Relaxed structures from a DFT study of the aqueous cleavage of the Si-H bond of Si(SiH3)(OH)2-H (a cluster model of silicon) by HF; 3 further explicit waters

They can include metastable forms and fragments. Learned potentials proposed many of the starting structures.

The reactants' complex (1 F, 13 H, 5 O and 2 Si atoms, singlet), relaxed in B3LYP-D4 in a continuum of water:
21
pbc="F F F"
O 1.117 -0.306 1.558
Si 0.496 1.202 1.307
O -1.136 1.158 0.992
Si 1.625 2.251 -0.473
H 0.63 1.89 2.61
F -1.591 0.714 -1.625
O -1.255 -1.597 -1.182
O -2.201 -1.449 1.355
O 1.439 -1.798 -0.732
H 1.274 -0.879 0.769
H -1.436 -0.33 -1.473
H 3.008 2.612 -0.059
H 1.718 1.324 -1.633
H 0.928 3.489 -0.911
H -1.396 1.11 0.043
H -1.635 -1.679 -0.265
H -0.281 -1.735 -1.072
H -1.943 -0.503 1.412
H -3.168 -1.454 1.428
H 1.825 -2.686 -0.661
H 1.984 -1.334 -1.389

The products' complex (1 F, 13 H, 5 O and 2 Si atoms, singlet), relaxed in B3LYP-D4 in a continuum of water:
21
pbc="F F F"
O -0.611 0.637 1.037
Si 0.421 -0.625 1.069
O 1.542 -0.584 -0.109
Si 1.411 -0.842 3.17
H 1.727 3.353 -0.125
F -0.488 -1.97 0.795
O -2.408 -1.758 -1.414
O -1.715 0.873 -1.416
O 0.857 0.649 -2.377
H -1.076 0.844 0.183
H 1.339 -0.121 -0.975
H 2.325 -2.013 3.172
H 2.189 0.384 3.48
H 0.366 -1.035 4.207
H -2.073 -0.047 -1.514
H 1.342 2.71 0.007
H -1.81 -2.055 -0.705
H -2.429 1.479 -1.663
H -0.084 0.854 -2.162
H -2.118 -2.246 -2.201
H 1.293 1.511 -2.458

An intermediate (1 F, 13 H, 5 O and 2 Si atoms, singlet), relaxed in B3LYP-D4 in a continuum of water:
21
pbc="F F F"
O -0.072 0.518 1.78
Si 1.45 0.709 0.989
O 0.794 1.975 -0.081
Si 1.931 -0.708 -0.832
H 2.401 1.653 1.641
F 2.105 -0.589 2.028
O -1.287 1.468 -1.625
O -2.072 -0.014 0.273
O -1.752 -2.483 -0.461
H -0.03 -0.129 2.502
H 0.628 2.819 0.369
H 1.255 -2.03 -0.652
H 3.391 -1.01 -0.913
H 1.526 -0.208 -2.177
H -1.866 0.576 -0.557
H -1.808 2.276 -1.754
H -0.469 1.743 -1.106
H -1.304 0.195 0.928
H -1.964 -0.988 -0.005
H -0.799 -2.655 -0.551
H -2.058 -3.118 0.207

An intermediate (1 F, 13 H, 5 O and 2 Si atoms, singlet), relaxed in B3LYP-D4 in a continuum of water:
21
pbc="F F F"
O -0.358 -1.344 0.856
Si 1.114 -0.511 0.887
O 0.094 1.125 0.468
Si 2.321 -0.276 -1.118
H 1.451 0.207 2.136
F 2.023 -1.907 1.331
O -1.982 -1.353 -1.374
O -1.613 1.809 2.403
O -1.27 1.23 -1.797
H -0.265 -2.276 1.111
H -0.541 1.399 1.19
H 2.329 -1.573 -1.851
H 3.74 0.062 -0.812
H 1.802 0.766 -2.044
H -1.621 -2.003 -1.996
H -1.402 -1.41 -0.577
H -1.568 0.284 -1.801
H -1.173 2.257 3.143
H -2.006 1.013 2.797
H -0.408 1.19 -0.402
H -0.666 1.312 -2.551
